Relaxed surfaces of Cr2Co4O9 (Pbcn)

Miller indices refer to the conventional cell with roughly a = 20.8 Å, b = 4.8 Å, c = 5.0 Å. A slab's termination, or an adsorbate's site, needn't be the most stable one. Unless it was free, the lattice is the bulk crystal's, which may come from another functional.

A (100) slab (16 Co, 8 Cr and 36 O atoms), relaxed in r2SCAN:
60
Lattice="4.8643 0 0 0 5.0439 0 0 0 33.8457" pbc="T T F"
O 0.479 1.956 7.156
O 4.386 4.478 7.156
Co 1.125 0.269 7.522
Co 3.739 2.79 7.522
O 2.695 1.323 8.084
O 2.169 3.845 8.084
Co 1.23 2.393 8.841
Co 3.635 4.915 8.841
O 0.503 0.591 9.247
O 4.361 3.113 9.247
O 2.972 0.514 10.572
O 1.893 3.036 10.572
Cr 3.643 2.342 10.927
Cr 1.222 4.864 10.927
O 0.267 1.262 11.705
O 4.597 3.784 11.705
Cr 3.645 0.182 12.475
Cr 1.219 2.704 12.475
O 2.981 2.024 12.814
O 1.883 4.546 12.814
O 0.514 1.918 14.192
O 4.351 4.44 14.192
Co 1.213 0.13 14.526
Co 3.652 2.652 14.526
O 2.69 1.212 15.215
O 2.175 3.734 15.215
Co 1.212 2.303 15.932
Co 3.653 4.825 15.932
O 0.521 0.493 16.257
O 4.343 3.014 16.257
O 2.953 0.493 17.589
O 1.911 3.014 17.589
Co 3.644 2.303 17.913
Co 1.22 4.825 17.913
O 0.257 1.212 18.631
O 4.607 3.734 18.631
Co 3.645 0.13 19.32
Co 1.22 2.652 19.32
O 2.946 1.918 19.653
O 1.918 4.44 19.653
O 0.549 2.024 21.032
O 4.315 4.546 21.032
Cr 1.213 0.182 21.37
Cr 3.651 2.704 21.37
O 2.699 1.262 22.14
O 2.165 3.784 22.14
Cr 1.21 2.342 22.919
Cr 3.654 4.864 22.919
O 0.539 0.514 23.274
O 4.325 3.036 23.274
O 2.935 0.591 24.599
O 1.929 3.113 24.599
Co 3.662 2.393 25.004
Co 1.202 4.915 25.004
O 0.263 1.323 25.762
O 4.601 3.845 25.762
Co 3.558 0.269 26.324
Co 1.307 2.79 26.324
O 2.911 1.956 26.69
O 1.953 4.478 26.69

A (001) slab (48 Co, 24 Cr and 108 O atoms), relaxed in r2SCAN:
180
Lattice="4.8643 0 0 0 20.8974 0 0 0 29.4116" pbc="T T F"
O 2.751 10.016 7.116
O 2.868 3.014 7.417
O 0.465 7.409 7.482
O 0.373 11.281 7.712
O 3.002 20.037 7.696
O 3.037 12.75 7.811
O 0.594 18.459 7.794
O 0.574 4.633 8.035
O 2.98 5.891 8.021
Cr 1.231 9.377 8.181
Cr 3.583 11.008 8.199
Cr 3.576 1.127 8.264
Co 3.472 14.54 8.29
Co 1.312 2.96 8.363
Co 3.753 7.548 8.409
Co 1.037 16.762 8.43
Co 3.65 18.323 8.392
Co 1.219 12.895 8.47
Cr 1.342 20.058 8.472
O 4.135 16.345 8.587
Co 3.722 4.244 8.67
Co 1.304 6.241 8.677
O 1.67 15.051 8.722
O 1.805 1.162 8.787
O 4.349 9.261 8.944
O 4.455 2.582 9.177
O 2.046 7.923 9.189
O 4.579 0.042 9.48
O 2.132 10.46 9.505
O 4.604 13.883 9.626
O 2.218 17.5 9.562
O 2.202 3.546 9.844
O 4.644 6.908 9.856
O 4.281 11.492 10.313
O 4.366 18.446 10.311
O 1.855 19.863 10.322
O 1.897 12.915 10.355
O 4.353 4.597 10.576
O 1.928 5.886 10.563
Co 1.171 14.644 10.624
Co 3.627 16.707 10.609
Cr 1.176 0.817 10.671
Cr 3.633 9.684 10.717
Co 3.662 2.871 10.894
Co 1.235 7.613 10.904
Cr 1.183 11.204 11.034
Co 3.626 13.227 11.03
Co 1.204 18.113 11.015
Cr 3.651 20.16 11.004
Co 1.21 4.25 11.258
Co 3.649 6.227 11.268
O 2.934 15.012 11.331
O 0.503 16.348 11.32
O 2.955 1.135 11.372
O 0.531 9.332 11.428
O 0.513 2.509 11.615
O 2.948 7.966 11.635
O 0.259 0.015 12.114
O 0.252 13.954 12.091
O 2.699 17.398 12.062
O 2.676 10.464 12.157
O 2.686 3.521 12.33
O 0.256 6.949 12.339
O 2.937 12.936 12.816
O 0.52 18.419 12.784
O 0.53 11.548 12.897
O 2.975 19.812 12.86
O 0.523 4.57 13.055
O 2.954 5.901 13.059
Co 3.637 14.687 13.148
Co 1.211 16.666 13.144
Cr 3.637 0.789 13.235
Cr 1.205 9.684 13.274
Co 1.208 2.83 13.389
Co 3.641 7.639 13.407
Co 1.211 13.269 13.519
Co 3.653 18.089 13.493
Cr 3.634 11.229 13.612
Cr 1.212 20.139 13.579
Co 3.649 4.239 13.752
Co 1.22 6.229 13.762
O 4.341 16.352 13.849
O 1.882 1.111 13.947
O 1.904 15.01 13.859
O 4.31 9.354 13.984
O 4.34 2.493 14.101
O 1.912 7.973 14.125
O 4.6 13.966 14.582
O 2.175 17.397 14.565
O 4.585 0.009 14.681
O 2.153 10.457 14.729
O 2.168 3.517 14.827
O 4.607 6.949 14.844
O 1.908 12.941 15.308
O 4.345 18.422 15.284
O 1.878 19.803 15.425
O 4.314 11.56 15.462
O 4.336 4.561 15.55
O 1.909 5.903 15.561
Co 3.652 16.678 15.648
Co 1.217 14.688 15.657
Cr 1.202 0.781 15.797
Cr 3.644 9.69 15.83
Co 3.644 2.82 15.891
Co 1.221 7.64 15.917
Co 3.64 13.279 16.021
Co 1.209 18.087 16.003
Cr 3.637 20.133 16.136
Cr 1.204 11.238 16.175
Co 1.204 4.238 16.261
Co 3.643 6.217 16.265
O 2.955 15.019 16.355
O 0.522 16.35 16.35
O 2.962 1.1 16.512
O 0.543 9.363 16.549
O 0.505 2.487 16.593
O 2.952 7.97 16.625
O 0.254 13.97 17.079
O 2.688 17.398 17.07
O 0.244 0.015 17.253
O 2.684 3.506 17.318
O 0.267 6.949 17.348
O 2.691 10.463 17.296
O 2.945 12.958 17.794
O 0.516 18.415 17.774
O 0.523 11.584 18.038
O 2.963 19.78 17.981
O 0.502 4.563 18.079
O 2.935 5.899 18.089
Co 1.217 16.675 18.141
Co 3.642 14.699 18.151
Cr 3.615 0.755 18.376
Co 1.194 2.778 18.38
Co 3.636 7.664 18.394
Cr 1.219 9.711 18.406
Co 1.23 13.32 18.516
Co 3.667 18.062 18.506
Cr 3.608 11.265 18.739
Cr 1.201 20.132 18.693
Co 3.603 4.195 18.786
Co 1.195 6.258 18.8
O 1.921 15.046 18.834
O 4.36 16.335 18.846
O 1.849 1.043 19.097
O 4.329 2.466 19.055
O 1.934 7.997 19.099
O 4.287 9.414 19.088
O 4.635 13.995 19.566
O 2.212 17.357 19.554
O 2.172 3.435 19.783
O 4.651 7.051 19.847
O 4.564 0.011 19.904
O 2.147 10.49 19.93
O 2.023 13.03 20.233
O 4.477 18.372 20.22
O 1.916 19.71 20.465
O 4.237 11.61 20.623
O 4.102 4.602 20.687
Co 1.289 14.692 20.74
Co 3.736 16.689 20.732
O 1.703 5.896 20.822
Co 3.651 2.446 20.94
Cr 3.774 9.609 20.938
Co 3.469 6.313 20.98
Co 1.218 7.874 21.018
Co 3.745 13.408 21.047
Co 1.32 17.996 21.001
Co 1.04 4.091 21.12
Cr 1.144 11.575 21.146
Cr 1.15 0.559 21.21
Cr 3.663 19.825 21.228
O 3.006 15.082 21.374
O 0.548 16.34 21.389
O 0.604 2.3 21.598
O 3.027 8.01 21.616
O 2.805 0.832 21.698
O 0.57 9.588 21.713
O 2.897 17.857 21.927
O 0.436 13.463 21.992
O 0.318 20.465 22.294

A (111) slab (48 Co, 24 Cr and 108 O atoms, net moment 9.7 μB), relaxed in r2SCAN:
180
Lattice="7.0073 0 0 3.3767 21.1887 0 0 0 25.1035" pbc="T T F"
O 6.474 19.106 6.716
O 4.776 10.645 7.075
O 8.563 14.636 7.373
O 6.437 5.784 7.477
Co 2.917 15.769 7.727
O 8.673 17.271 7.697
Co 6.74 15.444 7.762
O 4.181 17.64 7.776
Co 4.77 6.357 7.994
Co 7.951 6.642 8.047
O 7.158 8.406 7.989
Cr 5.713 18.766 8.027
Cr 9.744 18.979 8.07
O 2.662 9.179 8.193
Cr 8.074 10.066 8.244
O 4.804 15.179 8.242
O 4.356 19.966 8.285
O 4.435 4.653 8.367
Cr 3.974 10.475 8.397
O 2.4 11.545 8.524
O 8.947 20.822 8.465
O 4.721 2.142 8.622
O 2.947 6.676 8.572
O 6.652 12.694 8.66
Co 3.012 1.404 8.787
Co 6.362 1.401 8.827
O 7.129 3.112 8.808
O 6.36 17.214 8.802
Co 8.317 13.534 8.962
Co 6.239 4.726 9.089
Co 4.827 13.466 9.083
Co 2.799 4.825 9.161
O 1.198 0.988 9.404
Co 4.611 16.77 9.431
O 0.948 5.39 9.471
O 4.749 9.137 9.515
Co 8.13 16.934 9.503
O 7.426 15.146 9.553
O 6.469 19.628 9.559
O 5.516 6.591 9.663
O 4.627 11.65 9.667
O 2.815 16.165 9.701
O 8.985 18.579 9.736
O 2.695 3.091 9.796
Cr 6.506 8.312 9.801
Cr 3.012 8.186 9.851
O 7.27 10.156 9.917
O 3.111 13.661 9.9
Cr 8.218 20.341 10.141
Cr 4.7 20.366 10.158
Co 0.981 2.587 10.446
Co 2.859 11.848 10.392
Co 6.429 11.854 10.358
O 3.76 0.781 10.525
Co 4.469 2.547 10.501
O 1.276 7.774 10.588
O 4.533 18.336 10.597
O 6.189 1.818 10.71
O 5.498 4.214 10.753
O 8.119 12.434 10.802
O 3.067 5.324 10.877
O 2.81 9.977 10.917
O 5.725 13.483 10.956
O 4.959 15.838 10.989
O 10.007 20.529 11.054
Co 3.145 15.123 11.204
Co 6.674 15.122 11.239
Co 1.258 5.902 11.252
Co 4.795 5.919 11.269
O 7.391 16.893 11.28
Cr 6.306 18.565 11.471
Cr 9.837 18.582 11.507
O 3.877 7.638 11.574
O 1.025 4.077 11.71
Cr 4.599 9.531 11.662
Cr 8.11 9.508 11.668
O 6.287 8.699 11.794
O 8.436 14.682 11.912
O 7.994 19.294 11.91
O 1.386 1.604 12.031
O 6.547 6.122 12.039
O 5.724 11.175 12.021
O 5.565 20.351 12
O 3.255 12.233 12.149
Co 6.597 0.871 12.233
O 2.924 16.714 12.244
Co 3.087 0.868 12.266
O 3.797 2.628 12.279
Co 2.788 4.268 12.524
Co 6.327 4.266 12.5
Co 4.983 12.872 12.558
Co 8.455 12.871 12.582
O 3.98 14.504 12.846
O 4.866 0.425 12.915
O 4.511 4.918 12.89
Co 4.692 16.272 12.899
Co 8.198 16.27 12.931
O 2.059 5.966 13.025
O 8.238 11.02 13.019
O 6.393 15.535 13.133
O 6.364 2.473 13.216
O 1.486 8.463 13.214
O 5.617 17.984 13.184
O 3.193 19.048 13.312
Cr 3.172 7.631 13.375
Cr 6.664 7.663 13.355
O 6.744 13.06 13.38
O 3.903 9.503 13.47
Cr 4.885 19.778 13.719
Cr 8.375 19.773 13.712
Co 2.983 11.213 13.791
Co 6.521 11.232 13.812
O 0.399 0.281 13.912
Co 4.666 2.024 13.908
Co 1.111 2.054 13.928
O 4.958 7.181 14.105
O 8.165 17.809 14.13
O 2.84 1.314 14.204
O 2.028 3.692 14.152
O 4.707 11.792 14.198
O 6.655 4.74 14.28
O 2.273 12.901 14.337
O 8.586 15.293 14.437
O 6.509 9.364 14.467
Co 4.875 5.317 14.624
Co 3.294 14.557 14.622
O 3.989 16.328 14.628
O 6.675 19.992 14.597
Co 1.334 5.356 14.707
Co 6.789 14.527 14.683
O 7.515 7.012 15.033
Cr 2.914 17.971 15.019
Cr 6.477 17.98 15.04
O 4.696 3.501 15.079
Cr 8.299 8.806 15.241
Cr 4.786 8.925 15.21
O 5.079 14.004 15.316
O 5.047 1.056 15.437
O 3.125 5.516 15.409
O 2.279 10.528 15.406
O 3.049 8.011 15.542
O 4.66 18.626 15.521
O 6.835 11.668 15.583
O 9.265 19.814 15.567
Co 6.751 0.372 15.706
O 0.437 2.219 15.696
Co 3.297 0.359 15.771
O 6.566 16.146 15.775
Co 2.941 3.534 15.916
Co 4.989 12.258 15.931
Co 6.337 3.779 16.023
Co 8.52 12.353 16
O 7.636 13.96 16.304
Co 4.757 15.666 16.34
Co 8.403 15.669 16.318
O 4.93 21.057 16.339
O 0.851 4.876 16.492
O 5.362 5.508 16.463
O 3.046 14.939 16.507
Cr 3.831 6.687 16.649
O 4.818 10.433 16.569
Cr 6.814 6.78 16.748
O 3.342 12.444 16.723
O 9.142 17.42 16.674
O 5.236 7.877 16.794
O 6.742 18.504 16.938
O 3.018 1.947 16.975
O 7.713 8.537 17.039
Co 6.828 10.255 17.079
Co 2.991 10.751 17.101
Cr 8.433 19.209 17.134
Cr 5.121 19.398 17.126
Co 1.169 1.5 17.411
O 7.473 20.916 17.408
Co 4.881 1.446 17.46
O 5.627 2.99 17.51
O 6.509 0.589 17.585
O 8.316 11.336 17.621
O 3.096 6.547 18.009
O 4.158 19.12 18.363

A (111) slab (48 Co, 24 Cr and 108 O atoms, net moment 8.2 μB), relaxed in r2SCAN:
180
Lattice="7.0073 0 0 3.3767 21.1887 0 0 0 25.1035" pbc="T T F"
O 6.45 19.148 6.725
O 4.734 10.624 7.053
O 8.559 14.637 7.36
O 6.455 5.724 7.453
Co 6.823 15.616 7.671
Co 2.935 15.766 7.689
O 8.637 17.25 7.684
O 4.16 17.673 7.779
Co 4.791 6.325 7.962
Co 7.992 6.733 8.006
O 7.088 8.475 8.003
Cr 5.69 18.799 8.036
Cr 9.719 18.988 8.071
O 2.61 9.173 8.209
O 4.82 15.236 8.157
Cr 8.046 10.129 8.261
O 4.323 19.982 8.306
O 4.43 4.633 8.361
Cr 3.96 10.454 8.391
O 2.973 6.654 8.512
O 2.415 11.543 8.529
O 8.924 20.829 8.476
O 4.711 2.141 8.629
O 6.805 12.574 8.663
Co 3.003 1.41 8.801
Co 6.353 1.404 8.835
O 7.131 3.111 8.815
O 6.35 17.257 8.811
Co 8.362 13.548 8.971
Co 6.253 4.724 9.082
Co 5.011 13.546 9.076
Co 2.79 4.822 9.153
O 1.19 0.99 9.416
Co 4.602 16.782 9.419
O 0.936 5.403 9.494
O 4.733 9.125 9.519
O 7.383 15.138 9.512
Co 8.124 16.932 9.502
O 5.511 6.59 9.646
O 4.631 11.634 9.632
O 6.452 19.649 9.57
O 2.809 16.156 9.685
O 8.979 18.577 9.742
O 2.686 3.095 9.805
Cr 3.009 8.181 9.847
Cr 6.478 8.316 9.815
O 3.098 13.659 9.909
O 7.267 10.143 9.952
Cr 8.207 20.342 10.153
Cr 4.683 20.372 10.175
Co 2.877 11.846 10.387
Co 6.439 11.823 10.365
O 3.752 0.784 10.535
Co 0.973 2.589 10.456
Co 4.462 2.552 10.507
O 1.267 7.759 10.565
O 4.523 18.336 10.604
O 6.178 1.82 10.717
O 5.492 4.214 10.749
O 8.126 12.408 10.821
O 3.058 5.326 10.868
O 2.811 9.963 10.916
O 5.741 13.473 10.952
O 4.958 15.831 10.97
O 9.992 20.528 11.068
Co 3.14 15.119 11.192
Co 6.678 15.122 11.226
Co 1.249 5.892 11.253
Co 4.79 5.915 11.261
O 7.392 16.888 11.278
Cr 6.298 18.563 11.468
Cr 9.831 18.578 11.517
O 3.875 7.631 11.575
O 1.016 4.073 11.717
Cr 4.597 9.521 11.663
Cr 8.116 9.495 11.671
O 6.287 8.691 11.81
O 8.436 14.676 11.898
O 7.985 19.286 11.922
O 1.37 1.603 12.04
O 6.539 6.116 12.039
O 5.72 11.168 12.02
O 5.554 20.348 12.016
O 3.266 12.224 12.149
Co 6.576 0.873 12.243
O 2.928 16.712 12.239
Co 3.076 0.87 12.273
O 3.784 2.63 12.282
Co 2.779 4.265 12.524
Co 6.313 4.264 12.501
Co 4.99 12.865 12.556
Co 8.465 12.859 12.581
O 3.986 14.5 12.839
O 4.85 0.424 12.927
O 4.499 4.914 12.891
Co 4.694 16.264 12.889
Co 8.209 16.262 12.924
O 2.055 5.967 13.027
O 8.248 11.008 13.022
O 6.4 15.527 13.124
O 6.341 2.473 13.226
O 1.49 8.451 13.22
O 5.607 17.982 13.185
O 3.192 19.044 13.334
Cr 3.177 7.621 13.378
Cr 6.668 7.649 13.361
O 6.755 13.046 13.371
O 3.908 9.495 13.473
Cr 4.876 19.787 13.734
Cr 8.366 19.77 13.717
Co 2.994 11.206 13.79
Co 6.53 11.221 13.808
O 0.371 0.277 13.919
Co 4.633 2.035 13.927
Co 1.089 2.056 13.927
O 2.024 3.687 14.146
O 4.961 7.175 14.111
O 8.189 17.796 14.145
O 2.823 1.328 14.192
O 4.718 11.784 14.195
O 6.64 4.727 14.279
O 2.291 12.897 14.336
O 8.606 15.28 14.425
O 6.518 9.356 14.471
Co 4.857 5.303 14.632
Co 3.312 14.55 14.615
O 4.012 16.345 14.63
O 6.661 19.991 14.6
Co 1.33 5.343 14.697
Co 6.803 14.507 14.665
O 7.519 7.002 15.05
Cr 6.468 17.918 14.997
O 4.62 3.498 15.121
Cr 2.96 17.989 15.051
Cr 8.308 8.801 15.242
Cr 4.794 8.921 15.207
O 5.093 13.994 15.305
O 3.127 5.533 15.414
O 2.289 10.524 15.408
O 4.989 1.055 15.46
O 3.06 8.016 15.556
O 6.849 11.663 15.577
O 4.716 18.678 15.629
O 9.227 19.8 15.588
Co 3.239 0.382 15.74
Co 6.684 0.366 15.711
O 0.379 2.204 15.687
O 6.586 16.099 15.735
Co 5.001 12.252 15.927
Co 2.716 3.644 16.04
Co 6.299 3.763 16.009
Co 8.539 12.343 15.995
O 7.655 13.947 16.293
Co 8.427 15.642 16.306
Co 4.774 15.655 16.334
O 4.86 21.103 16.303
O 0.898 4.772 16.469
O 5.379 5.518 16.462
O 3.065 14.918 16.503
O 4.831 10.429 16.569
Cr 3.843 6.685 16.654
O 3.357 12.437 16.722
O 9.213 17.4 16.711
Cr 6.814 6.809 16.762
O 5.249 7.882 16.802
O 6.773 18.272 16.906
O 2.998 1.974 16.978
O 7.723 8.546 17.047
Co 6.837 10.263 17.075
Co 3.005 10.745 17.103
Cr 8.38 19.098 17.089
Cr 5.485 19.579 17.12
O 7.077 20.608 17.346
Co 1.093 1.53 17.405
Co 4.877 1.637 17.44
O 6.374 0.601 17.575
O 5.738 3.115 17.595
O 8.329 11.335 17.621
O 3.106 6.532 18.014
O 4.673 19.35 18.43

A (010) slab (48 Co, 24 Cr and 108 O atoms), relaxed in r2SCAN:
180
Lattice="5.0439 0 0 0 20.8974 0 0 0 28.3578" pbc="T T F"
O 1.261 0 6.994
O 1.186 6.976 7.23
O 1.336 13.921 7.23
O 2.01 9.37 7.367
O 0.511 11.527 7.367
O 1.86 2.516 7.468
O 0.552 4.57 7.513
O 1.97 16.327 7.513
O 0.662 18.382 7.468
Cr 2.514 0.81 7.995
Cr 0.224 9.723 8.047
Cr 2.298 11.175 8.047
Cr 0.008 20.087 7.995
Co 4.958 6.199 8.137
Co 2.521 7.676 8.098
Co 0.001 13.222 8.098
Co 2.608 14.699 8.137
Co 0.155 2.847 8.168
Co 2.254 4.229 8.205
Co 0.268 16.669 8.205
Co 2.367 18.05 8.168
O 4.486 1.104 8.586
O 3.08 19.794 8.586
O 2.997 5.915 8.742
O 4.433 7.975 8.717
O 3.132 12.922 8.717
O 4.569 14.983 8.742
O 3.783 10.449 9.025
O 3.732 3.525 9.116
O 3.834 17.372 9.116
O 1.261 10.449 9.508
O 1.203 3.51 9.682
O 1.319 17.387 9.682
O 2.037 1.098 9.803
O 0.485 19.799 9.803
O 0.469 5.901 9.897
O 1.914 7.963 9.873
O 0.608 12.934 9.873
O 2.053 14.996 9.897
Cr 0.148 0.775 10.429
Cr 2.374 20.123 10.428
Co 2.297 6.224 10.534
Co 0.107 7.641 10.519
Cr 2.71 9.664 10.506
Cr 4.856 11.233 10.506
Co 2.415 13.256 10.519
Co 0.225 14.674 10.534
Co 2.656 2.818 10.561
Co 4.807 4.235 10.584
Co 2.759 16.663 10.584
Co 4.91 18.079 10.561
O 4.435 2.476 11.241
O 4.542 9.353 11.178
O 3.024 11.545 11.178
O 3.131 18.421 11.241
O 3.004 4.559 11.251
O 4.561 16.338 11.251
O 3.783 0 11.44
O 3.722 6.945 11.491
O 3.844 13.953 11.491
O 1.261 0 11.929
O 1.2 6.942 12.019
O 1.322 13.956 12.019
O 1.91 2.482 12.275
O 0.482 4.556 12.298
O 2.023 9.344 12.284
O 0.498 11.554 12.284
O 2.04 16.341 12.298
O 0.612 18.415 12.275
Cr 2.688 0.764 12.945
Cr 4.878 20.134 12.945
Co 0.123 2.812 12.968
Co 2.291 4.23 12.97
Co 4.816 6.222 12.975
Co 2.642 7.629 12.967
Cr 0.178 9.673 12.953
Cr 2.344 11.224 12.953
Co 4.923 13.268 12.967
Co 2.75 14.676 12.975
Co 0.231 16.668 12.97
Co 2.399 18.086 12.968
O 4.539 1.098 13.629
O 3.027 19.799 13.629
O 3.003 5.894 13.658
O 4.43 7.962 13.665
O 3.136 12.935 13.665
O 4.563 15.004 13.658
O 3.724 3.505 13.918
O 3.783 10.449 13.917
O 3.842 17.393 13.918
O 1.202 3.505 14.44
O 1.261 10.449 14.441
O 1.32 17.393 14.44
O 2.017 1.098 14.729
O 0.481 5.894 14.699
O 1.908 7.962 14.693
O 0.614 12.935 14.693
O 2.041 15.004 14.699
O 0.505 19.799 14.729
Cr 0.166 0.764 15.413
Co 2.645 2.812 15.39
Co 4.813 4.23 15.387
Co 2.294 6.222 15.382
Co 0.12 7.629 15.391
Cr 2.7 9.673 15.404
Cr 4.866 11.224 15.404
Co 2.401 13.268 15.391
Co 0.228 14.676 15.382
Co 2.753 16.668 15.387
Co 4.921 18.086 15.39
Cr 2.356 20.134 15.413
O 4.432 2.482 16.083
O 3.004 4.556 16.06
O 4.545 9.344 16.074
O 3.02 11.554 16.074
O 4.562 16.341 16.06
O 3.134 18.415 16.083
O 3.722 6.942 16.339
O 3.843 13.956 16.339
O 3.783 0 16.429
O 1.261 0 16.918
O 1.2 6.945 16.867
O 1.322 13.953 16.867
O 1.913 2.476 17.117
O 0.482 4.559 17.107
O 2.039 16.338 17.107
O 0.609 18.421 17.117
O 2.02 9.353 17.179
O 0.502 11.545 17.179
Co 0.134 2.818 17.797
Co 2.285 4.235 17.774
Co 4.819 6.224 17.824
Co 2.629 7.641 17.839
Co 4.937 13.256 17.839
Co 2.747 14.674 17.824
Co 0.237 16.663 17.774
Co 2.388 18.079 17.797
Cr 2.67 0.775 17.929
Cr 0.188 9.664 17.852
Cr 2.334 11.233 17.852
Cr 4.896 20.123 17.929
O 2.991 5.901 18.461
O 4.436 7.963 18.485
O 3.13 12.934 18.485
O 4.575 14.996 18.461
O 4.559 1.098 18.555
O 3.007 19.799 18.555
O 3.725 3.51 18.675
O 3.841 17.387 18.675
O 3.783 10.449 18.85
O 1.21 3.525 19.242
O 1.312 17.372 19.242
O 1.261 10.449 19.333
O 0.475 5.915 19.616
O 1.912 7.975 19.641
O 0.61 12.922 19.641
O 2.047 14.983 19.616
O 1.964 1.104 19.772
O 0.558 19.794 19.772
Co 2.677 2.847 20.19
Co 4.776 4.229 20.153
Co 2.436 6.199 20.221
Co 0.086 14.699 20.221
Co 2.79 16.669 20.153
Co 4.889 18.05 20.19
Co 5.043 7.676 20.26
Cr 2.746 9.723 20.31
Cr 4.819 11.175 20.31
Co 2.523 13.222 20.26
Cr 5.036 0.81 20.363
Cr 2.529 20.087 20.363
O 3.074 4.57 20.845
O 4.492 16.327 20.845
O 4.382 2.516 20.89
O 3.184 18.382 20.89
O 4.532 9.37 20.991
O 3.033 11.527 20.991
O 3.708 6.976 21.128
O 3.858 13.921 21.128
O 3.783 0 21.363
